Relaxed structures: Cmcm CaAg(001) on C2/m TaAs2(20-1)

5 cells of CaAg(001) on 5 of TaAs2(20-1), with [310] along [132]; the film is strained by +3.9% and −0.6% in the plane and −1.9% along its normal. The learned potential PET-MAD placed the film on the substrate, for up to three pairs of terminations. DFT then relaxed up to 6 Å on each side of the interface, with the rest of the substrate held and the rest of the film rigid, and the same atoms of each slab alone.

The interface (25 Ag, 60 As, 25 Ca and 30 Ta atoms), relaxed in r2SCAN+rVV10:
140
Lattice="-5.1092 -6.8015 0 11.9214 -6.8015 0 0 0 38.4" pbc="T T F"
As -3.405 -7.466 7.595
As 0.001 -7.466 7.595
As 3.407 -7.466 7.595
As 6.813 -7.466 7.595
As 10.219 -7.466 7.595
As 3.407 -11.226 7.799
As 6.813 -11.226 7.799
As -1.702 -4.424 7.799
As 1.704 -4.424 7.799
As 5.11 -4.424 7.799
Ta 1.7 -9.343 8.481
Ta 5.106 -9.343 8.481
Ta 8.513 -9.343 8.481
Ta -0.003 -2.541 8.481
Ta 3.403 -2.541 8.481
Ta 6.812 -13.333 9.514
Ta -1.703 -6.531 9.514
Ta 1.703 -6.531 9.514
Ta 5.109 -6.531 9.514
Ta 8.515 -6.531 9.514
As 5.107 -11.394 10.117
As -3.408 -4.592 10.117
As -0.002 -4.592 10.117
As 3.404 -4.592 10.117
As 6.81 -4.592 10.117
As 0.001 -8.493 10.378
As 3.407 -8.493 10.378
As 6.813 -8.493 10.378
As 10.219 -8.493 10.378
As 1.704 -1.692 10.378
As 6.812 -13.6 12.24
As -1.703 -6.798 12.24
As 1.703 -6.798 12.24
As 5.109 -6.798 12.24
As 8.515 -6.798 12.24
As 5.109 -10.709 12.46
As 8.515 -10.709 12.46
As 0 -3.907 12.46
As 3.406 -3.907 12.46
As 6.812 -3.907 12.46
Ta 0 -8.758 13.06
Ta 3.406 -8.758 13.06
Ta 6.812 -8.758 13.06
Ta 10.218 -8.758 13.06
Ta 1.703 -1.956 13.06
Ta -3.406 -5.959 14.162
Ta 0 -5.959 14.162
Ta 3.406 -5.959 14.162
Ta 6.812 -5.959 14.162
Ta 10.218 -5.959 14.162
As 3.406 -10.809 14.762
As 6.812 -10.809 14.762
As -1.703 -4.008 14.762
As 1.703 -4.008 14.762
As 5.109 -4.008 14.762
As -1.706 -7.907 14.993
As 1.702 -7.903 14.993
As 5.104 -7.903 14.99
As 8.51 -7.911 14.997
As -0.002 -1.11 14.994
As 10.21 -6.279 16.838
As 6.823 -6.24 16.83
As -3.424 -6.261 16.865
As -0.002 -6.244 16.861
As 3.416 -6.217 16.851
As 3.406 -10.092 17.081
As 6.781 -10.138 17.122
As -1.743 -3.346 17.12
As 1.661 -3.334 17.116
As 5.108 -3.293 17.072
Ta -1.713 -8.203 17.729
Ta 1.722 -8.176 17.724
Ta 5.116 -8.162 17.724
Ta -0.027 -1.415 17.743
Ta 8.499 -8.224 17.752
Ta 6.773 -12.217 18.739
Ta 8.521 -5.374 18.659
Ta 5.136 -5.326 18.723
Ta -1.727 -5.421 18.766
Ta 1.677 -5.389 18.752
As 5.066 -10.335 19.487
As 1.745 -10.248 19.538
As 3.447 -3.536 19.511
As 3.501 -7.199 19.623
As -0.049 -3.596 19.617
As 8.493 -10.452 19.651
As -3.444 -7.36 19.666
As -0.027 -7.282 19.666
As 6.82 -7.157 19.666
As 10.151 -7.228 19.653
Ag -0.319 -5.427 21.691
Ag 5.042 -3.276 21.674
Ca 8.138 -8.59 21.779
Ca 1.908 -7.665 21.831
Ag 5.204 -6.863 21.829
Ca 1.828 -2.982 21.77
Ag 5.867 -10.927 21.853
Ca 7.784 -4.806 21.872
Ag -0.679 -1.191 21.884
Ca -3.436 -5.722 21.977
Ag 1.537 -9.643 24.07
Ca 4.812 -9.024 24.13
Ca -0.922 -7.684 24.098
Ag 7.028 -6.752 24.107
Ag 1.234 -5.374 24.052
Ca 4.391 -4.995 24.125
Ca -1.206 -3.527 24.109
Ag 7.435 -10.697 24.161
Ca 10.345 -6.252 24.214
Ag 0.973 -1.217 24.152
Ag 5.821 -10.992 26.445
Ag 0.031 -9.631 26.445
Ca 8.087 -8.647 26.445
Ca 2.297 -7.286 26.445
Ag 5.481 -6.911 26.445
Ca -3.493 -5.926 26.445
Ag -0.31 -5.55 26.445
Ca 7.747 -4.566 26.445
Ca 1.956 -3.205 26.445
Ag -0.65 -1.47 26.445
Ag 7.514 -10.78 28.718
Ag 1.723 -9.42 28.718
Ca 4.88 -9.018 28.706
Ca -0.91 -7.657 28.706
Ag 7.173 -6.699 28.718
Ca 10.33 -6.297 28.706
Ag 1.383 -5.339 28.718
Ca 4.539 -4.937 28.706
Ca -1.251 -3.577 28.706
Ag 1.042 -1.258 28.718
Ag 5.722 -10.973 30.898
Ag -0.068 -9.613 30.898
Ca 8.01 -8.68 30.903
Ca 2.22 -7.32 30.903
Ag 5.382 -6.892 30.898
Ca -3.57 -5.96 30.903
Ag -0.409 -5.532 30.898
Ca 7.67 -4.599 30.903
Ca 1.879 -3.239 30.903
Ag -0.749 -1.451 30.898

The strained slab of Cmcm CaAg(001) alone (25 Ag and 25 Ca atoms), relaxed in r2SCAN+rVV10:
50
Lattice="-5.1092 -6.8015 0 11.9214 -6.8015 0 0 0 22.4" pbc="T T F"
Ag 5.651 -10.93 6.725
Ag -0.14 -9.572 6.724
Ca 7.934 -8.641 6.677
Ca 2.143 -7.281 6.677
Ag 5.31 -6.845 6.724
Ca -3.647 -5.921 6.679
Ag -0.481 -5.485 6.724
Ca 7.595 -4.561 6.679
Ca 1.802 -3.2 6.679
Ag -0.821 -1.404 6.725
Ag 7.418 -10.746 8.898
Ag 1.627 -9.386 8.897
Ca 4.796 -8.97 8.938
Ca -0.994 -7.611 8.938
Ag 7.077 -6.668 8.898
Ca 10.246 -6.25 8.94
Ag 1.287 -5.308 8.897
Ca 4.455 -4.89 8.94
Ca -1.336 -3.529 8.939
Ag 0.948 -1.225 8.898
Ag 5.741 -10.946 11.211
Ag -0.049 -9.585 11.211
Ca 8.007 -8.601 11.211
Ca 2.217 -7.24 11.211
Ag 5.401 -6.865 11.211
Ca -3.573 -5.88 11.211
Ag -0.39 -5.505 11.211
Ca 7.667 -4.52 11.211
Ca 1.876 -3.16 11.211
Ag -0.73 -1.424 11.211
Ag 7.434 -10.734 13.484
Ag 1.643 -9.374 13.484
Ca 4.8 -8.972 13.472
Ca -0.99 -7.612 13.472
Ag 7.093 -6.654 13.484
Ca 10.25 -6.251 13.472
Ag 1.303 -5.293 13.484
Ca 4.46 -4.891 13.472
Ca -1.331 -3.531 13.472
Ag 0.962 -1.212 13.484
Ag 5.642 -10.927 15.663
Ag -0.148 -9.567 15.663
Ca 7.93 -8.635 15.669
Ca 2.14 -7.274 15.669
Ag 5.302 -6.846 15.663
Ca -3.65 -5.914 15.669
Ag -0.489 -5.486 15.663
Ca 7.59 -4.554 15.669
Ca 1.799 -3.193 15.669
Ag -0.829 -1.405 15.663
